Relaxed structures: Pnna BiTaO4(010) on R-3 CaSnF6(01-12)

1 cell of BiTaO4(010) on 1 of CaSnF6(01-12), with [001] along [2-1-10]; the film is strained by +4.5% and +4.3% in the plane and −3.0% along its normal. The learned potential PET-MAD placed the film on the substrate, for up to three pairs of terminations. DFT then relaxed up to 6 Å on each side of the interface, with the rest of the substrate held and the rest of the film rigid, and the same atoms of each slab alone.

The interface (8 Bi, 5 Ca, 30 F, 32 O, 5 Sn and 8 Ta atoms), relaxed in r2SCAN+rVV10:
88
Lattice="5.1763 0 0 0 5.8886 0 0 0 56" pbc="T T F"
F 3.514 5.85 6.651
F 1.031 0.696 7.832
F 1.763 3.859 7.768
Sn 2.648 5.557 8.338
Ca 0.065 2.577 8.455
F 3.439 1.381 8.994
F 4.184 4.454 8.96
F 1.885 5.275 10.149
F 0.814 2.3 10.506
F 4.377 0.304 11.688
F 3.591 3.021 11.696
Sn 0 2.008 12.281
Ca 2.588 4.952 12.281
F 1.595 0.998 12.871
F 0.801 3.715 12.877
F 4.382 1.703 14.066
F 3.382 4.588 14.359
F 1.787 2.576 15.549
F 0.993 5.292 15.554
Ca 0 1.338 16.144
Sn 2.588 4.283 16.144
F 3.389 0.101 16.739
F 4.183 3.274 16.733
F 1.794 3.978 17.929
F 0.794 0.974 18.221
F 3.581 1.678 19.417
F 4.375 4.851 19.411
Sn 0 0.669 20.006
Ca 2.588 3.614 20.006
F 0.797 2.375 20.589
F 1.597 5.552 20.566
F 4.424 0.376 21.812
F 3.343 3.279 22.105
F 1.764 1.286 23.216
F 1.024 4.103 23.304
Ca 5.174 0.09 23.897
Sn 2.554 2.984 23.887
F 4.155 1.967 24.454
F 3.451 4.655 24.495
F 1.642 2.624 25.54
Bi 4.94 3.11 27.582
O 0.455 1.176 27.992
O 1.587 3.899 28.151
O 3.951 5.16 29.227
O 3.853 2.476 29.315
Ta 5.106 0.618 29.767
Ta 2.393 3.69 29.883
O 1.32 5.357 30.436
O 1.239 2.352 30.471
O 4.271 1.036 31.514
O 3.276 4.004 31.647
Bi 2.703 0.094 32.681
Bi 4.901 3.041 32.675
O 3.31 2.077 33.777
O 4.294 5.024 33.78
O 1.225 0.763 34.913
O 1.207 3.707 34.914
Ta 2.51 2.502 35.529
Ta 5.098 5.447 35.527
O 3.778 0.745 36.145
O 3.832 3.688 36.147
O 1.703 2.086 37.278
O 0.724 5.027 37.281
Bi 2.31 0.105 38.384
Bi 0.115 3.055 38.376
O 0.722 1.068 39.481
O 1.709 4.011 39.478
O 3.815 2.389 40.62
O 3.782 5.34 40.614
Ta 5.094 0.649 41.231
Ta 2.507 3.594 41.232
O 1.192 2.399 41.848
O 1.231 5.341 41.845
O 4.293 1.061 42.987
O 3.313 4.011 42.983
Bi 2.703 0.094 44.086
Bi 4.901 3.041 44.081
O 4.333 5.035 45.119
O 3.333 2.084 45.23
O 1.156 0.828 46.269
O 1.16 3.735 46.32
Ta 0.034 5.354 46.891
Ta 2.505 2.542 46.972
O 3.721 0.638 47.483
O 3.746 3.808 47.485
O 0.875 5.208 48.623
O 1.939 2.029 48.744
Bi 2.649 0.153 49.249

The strained slab of Pnna BiTaO4(010) alone (8 Bi, 32 O and 8 Ta atoms), relaxed in r2SCAN+rVV10:
48
Lattice="5.1763 0 0 0 5.8886 0 0 0 35.84" pbc="T T F"
Bi 4.952 3.143 7.138
O 0.506 1.224 7.567
O 1.626 3.894 7.675
O 3.985 5.178 8.752
O 3.874 2.501 8.856
Ta 5.132 0.643 9.306
Ta 2.411 3.718 9.426
O 1.268 2.384 10.03
O 1.347 5.378 9.968
O 4.297 1.067 11.053
O 3.312 4.039 11.179
Bi 2.732 0.128 12.22
Bi 4.93 3.076 12.215
O 3.34 2.111 13.316
O 4.324 5.059 13.319
O 1.255 0.798 14.453
O 1.236 3.741 14.454
Ta 2.539 2.537 15.069
Ta 5.128 5.482 15.067
O 3.807 0.78 15.684
O 3.861 3.722 15.687
O 1.732 2.121 16.818
O 0.753 5.062 16.821
Bi 2.339 0.14 17.923
Bi 0.144 3.089 17.916
O 0.752 1.103 19.021
O 1.739 4.046 19.018
O 3.844 2.424 20.16
O 3.812 5.374 20.154
Ta 5.124 0.683 20.77
Ta 2.537 3.628 20.772
O 1.222 2.433 21.388
O 1.261 5.376 21.385
O 4.323 1.096 22.527
O 3.343 4.045 22.523
Bi 2.732 0.128 23.626
Bi 4.93 3.076 23.621
O 4.362 5.07 24.659
O 3.363 2.119 24.769
O 1.185 0.862 25.809
O 1.19 3.769 25.86
Ta 0.063 5.388 26.431
Ta 2.534 2.577 26.512
O 3.75 0.672 27.023
O 3.775 3.842 27.025
O 0.904 5.243 28.163
O 1.968 2.064 28.283
Bi 2.679 0.187 28.789
